Relaxed structures: Fm-3m MgS(100) on Fm-3m MgO(100)

5 cells of MgS(100) on 8 of MgO(100), with [031] along [001]; the film is strained by +2.2% and +2.2% in the plane and −1.0% along its normal. The learned potential PET-MAD placed the film on the substrate, for up to three pairs of terminations. DFT then relaxed up to 6 Å on each side of the interface, with the rest of the substrate held and the rest of the film rigid, and the same atoms of each slab alone.

The interface (107 Mg, 72 O and 35 S atoms), relaxed in r2SCAN+rVV10:
214
Lattice="5.9181 5.9181 0 -5.9181 5.9181 0 0 0 50.4" pbc="T T F"
O 1.477 1.479 7.612
Mg -0.003 2.959 7.628
Mg 2.956 2.959 7.628
O -1.482 4.438 7.612
O 1.477 4.438 7.612
O 4.436 4.438 7.612
Mg -2.962 5.918 7.628
Mg -0.003 5.918 7.628
Mg 2.956 5.918 7.628
Mg 5.915 5.918 7.628
O -1.482 7.397 7.612
O 1.477 7.398 7.612
O 4.436 7.397 7.612
Mg -0.003 8.877 7.628
Mg 2.956 8.877 7.628
O 1.477 10.357 7.612
Mg 1.477 1.479 9.716
O -0.003 2.958 9.735
O 2.956 2.959 9.735
Mg -1.482 4.439 9.716
Mg 1.477 4.439 9.716
Mg 4.436 4.439 9.716
O -2.962 5.918 9.735
O -0.003 5.918 9.735
O 2.956 5.918 9.735
O 5.915 5.918 9.735
Mg -1.482 7.397 9.716
Mg 1.477 7.397 9.716
Mg 4.436 7.397 9.716
O -0.003 8.877 9.735
O 2.956 8.877 9.735
Mg 1.477 10.357 9.716
O 1.478 1.479 11.828
Mg -0.002 2.959 11.811
Mg 2.957 2.959 11.811
O -1.481 4.438 11.828
O 1.478 4.438 11.828
O 4.437 4.438 11.828
Mg -2.961 5.918 11.811
Mg -0.002 5.918 11.811
Mg 2.957 5.918 11.811
Mg 5.916 5.918 11.811
O -1.481 7.397 11.828
O 1.478 7.397 11.828
O 4.437 7.397 11.828
Mg -0.002 8.877 11.811
Mg 2.957 8.877 11.811
O 1.478 10.356 11.828
O 0 0 13.911
Mg -1.48 1.48 13.911
Mg 1.48 1.48 13.911
O -2.959 2.959 13.911
O 0 2.959 13.911
O 2.959 2.959 13.911
Mg -4.439 4.439 13.911
Mg -1.48 4.439 13.911
Mg 1.479 4.439 13.911
Mg 4.439 4.439 13.911
O -2.959 5.918 13.911
O 0 5.918 13.911
O 2.959 5.918 13.911
Mg -1.48 7.398 13.911
Mg 1.479 7.398 13.911
O 0 8.877 13.911
Mg 0 0 16.003
O -1.48 1.48 16.003
O 1.48 1.48 16.003
Mg -2.959 2.959 16.003
Mg 0 2.959 16.003
Mg 2.959 2.959 16.003
O -4.439 4.439 16.003
O -1.48 4.439 16.003
O 1.479 4.439 16.003
O 4.439 4.439 16.003
Mg -2.959 5.918 16.003
Mg 0 5.918 16.003
Mg 2.959 5.918 16.003
O -1.48 7.398 16.003
O 1.479 7.398 16.003
Mg 0 8.877 16.003
O 0 0 18.096
Mg -1.48 1.48 18.096
Mg 1.48 1.48 18.096
O -2.959 2.959 18.096
O 0 2.959 18.096
O 2.959 2.959 18.096
Mg -4.439 4.439 18.096
Mg -1.48 4.439 18.096
Mg 1.479 4.439 18.096
Mg 4.439 4.439 18.096
O -2.959 5.918 18.096
O 0 5.918 18.096
O 2.959 5.918 18.096
Mg -1.48 7.398 18.096
Mg 1.479 7.398 18.096
O 0 8.877 18.096
O -1.48 1.479 20.181
Mg 0 2.964 20.194
Mg 2.961 2.963 20.199
O -4.439 4.438 20.201
O -1.485 4.449 20.198
O 1.479 4.439 20.201
Mg -5.913 5.917 20.194
Mg -2.963 5.92 20.198
Mg -0.002 5.915 20.198
Mg 2.958 5.913 20.195
O -4.429 7.403 20.198
O -1.48 7.398 20.193
O 1.469 7.393 20.198
Mg 0.003 8.876 20.199
Mg 2.953 8.877 20.194
O -1.475 10.347 20.198
Mg -1.48 1.479 22.251
Mg 1.496 1.496 22.312
O 0 2.976 22.262
Mg 1.479 4.439 22.311
Mg -1.497 4.456 22.312
O -5.902 5.917 22.264
O -0.034 5.935 22.339
O 2.958 5.902 22.266
O -2.943 5.952 22.337
Mg -1.48 7.399 22.258
Mg 1.462 7.381 22.315
O -0.017 8.844 22.341
O -2.926 8.862 22.339
O 2.942 8.877 22.264
Mg -1.463 10.34 22.315
Mg 1.479 10.356 22.311
Mg 0.004 0.038 24.326
O -1.479 1.48 24.278
Mg -0.039 2.962 24.322
Mg 2.997 5.916 24.329
Mg 2.958 8.839 24.325
O 1.456 1.528 24.409
O -4.437 4.438 24.382
O -1.528 4.417 24.409
O 1.477 4.439 24.382
O 1.501 7.349 24.418
O -1.432 10.38 24.418
Mg 2.943 3.019 24.508
Mg -3.02 5.906 24.503
Mg 0.01 5.858 24.508
Mg 0.06 8.891 24.514
O -1.486 7.398 24.918
Mg -1.5 7.401 27.011
S 3.174 3.859 27.356
S -0.271 5.029 27.358
S -3.884 6.169 27.357
S 4.406 7.408 27.414
S 0.863 8.643 27.357
Mg 0.906 2.623 27.574
Mg -2.649 3.901 27.574
Mg 1.997 6.271 27.568
Mg -0.379 10.91 27.569
S -1.51 7.405 29.944
S 0.855 2.668 30.026
Mg 3.232 3.805 29.961
S -2.691 3.853 30.026
Mg -0.332 5.087 29.962
Mg -3.829 6.228 29.961
S 2.043 6.225 30.024
Mg 4.407 7.405 29.984
Mg 0.807 8.582 29.962
S -0.33 10.959 30.024
Mg 0.856 2.671 32.562
Mg -2.695 3.855 32.562
S 3.223 3.855 32.562
S -0.327 5.038 32.562
S -3.878 6.222 32.562
Mg 2.04 6.222 32.562
Mg -1.511 7.405 32.562
S 4.407 7.406 32.562
S 0.856 8.589 32.562
Mg -0.327 10.956 32.562
S 0.856 2.671 35.126
S -2.695 3.855 35.126
Mg 3.223 3.855 35.126
Mg -0.327 5.038 35.126
Mg -3.878 6.222 35.126
S 2.04 6.222 35.126
S -1.511 7.405 35.126
Mg 4.407 7.406 35.126
Mg 0.856 8.589 35.126
S -0.327 10.956 35.126
Mg 0.856 2.671 37.689
Mg -2.695 3.855 37.689
S 3.223 3.855 37.689
S -0.327 5.038 37.689
S -3.878 6.222 37.689
Mg 2.04 6.222 37.689
Mg -1.511 7.405 37.689
S 4.407 7.406 37.689
S 0.856 8.589 37.689
Mg -0.327 10.956 37.689
S 0.855 2.669 40.224
S -2.696 3.853 40.224
S 2.038 6.22 40.224
S -1.513 7.404 40.224
S -0.329 10.954 40.224
Mg 3.225 3.856 40.297
Mg -0.326 5.04 40.297
Mg -3.877 6.224 40.297
Mg 4.408 7.407 40.297
Mg 0.858 8.591 40.297
Mg 0.852 2.675 42.706
Mg -2.698 3.858 42.706
Mg 2.036 6.226 42.706
Mg -1.515 7.409 42.706
Mg -0.331 10.96 42.706
S 3.222 3.854 42.883
S -0.329 5.037 42.883
S -3.88 6.221 42.883
S 4.405 7.404 42.883
S 0.854 8.588 42.883

The strained slab of Fm-3m MgS(100) alone (35 Mg and 35 S atoms), relaxed in r2SCAN+rVV10:
70
Lattice="5.9181 5.9181 0 -5.9181 5.9181 0 0 0 28.8" pbc="T T F"
S 3.212 3.854 6.63
S -0.338 5.038 6.63
S -3.889 6.222 6.631
S 4.396 7.405 6.63
S 0.845 8.589 6.631
Mg 0.844 2.675 6.811
Mg -2.708 3.857 6.811
Mg 2.028 6.225 6.811
Mg -1.524 7.407 6.811
Mg -0.34 10.959 6.811
Mg 3.214 3.856 9.228
Mg -0.337 5.039 9.228
Mg -3.888 6.223 9.228
Mg 4.397 7.407 9.228
Mg 0.846 8.59 9.228
S 0.847 2.671 9.291
S -2.704 3.855 9.291
S 2.03 6.223 9.291
S -1.52 7.406 9.291
S -0.337 10.957 9.291
Mg 0.849 2.673 11.837
Mg -2.702 3.857 11.837
S 3.216 3.857 11.837
S -0.335 5.041 11.837
S -3.886 6.224 11.837
Mg 2.032 6.224 11.837
Mg -1.518 7.408 11.837
S 4.4 7.408 11.837
S 0.849 8.591 11.837
Mg -0.335 10.959 11.837
S 0.849 2.673 14.401
S -2.702 3.857 14.401
Mg 3.216 3.857 14.401
Mg -0.335 5.041 14.401
Mg -3.886 6.224 14.401
S 2.032 6.224 14.401
S -1.518 7.408 14.401
Mg 4.4 7.408 14.401
Mg 0.849 8.591 14.401
S -0.335 10.959 14.401
Mg 0.849 2.673 16.964
Mg -2.702 3.857 16.964
S 3.216 3.857 16.964
S -0.335 5.041 16.964
S -3.886 6.224 16.964
Mg 2.032 6.224 16.964
Mg -1.518 7.408 16.964
S 4.4 7.408 16.964
S 0.849 8.591 16.964
Mg -0.335 10.959 16.964
S 0.847 2.671 19.499
S -2.704 3.855 19.499
S 2.031 6.222 19.499
S -1.52 7.406 19.499
S -0.336 10.957 19.499
Mg 3.217 3.859 19.572
Mg -0.333 5.042 19.572
Mg -3.884 6.226 19.572
Mg 4.401 7.41 19.572
Mg 0.85 8.593 19.572
Mg 0.845 2.677 21.981
Mg -2.706 3.861 21.981
Mg 2.029 6.228 21.981
Mg -1.522 7.412 21.981
Mg -0.339 10.963 21.981
S 3.214 3.856 22.158
S -0.337 5.04 22.158
S -3.888 6.223 22.158
S 4.398 7.407 22.158
S 0.847 8.591 22.158
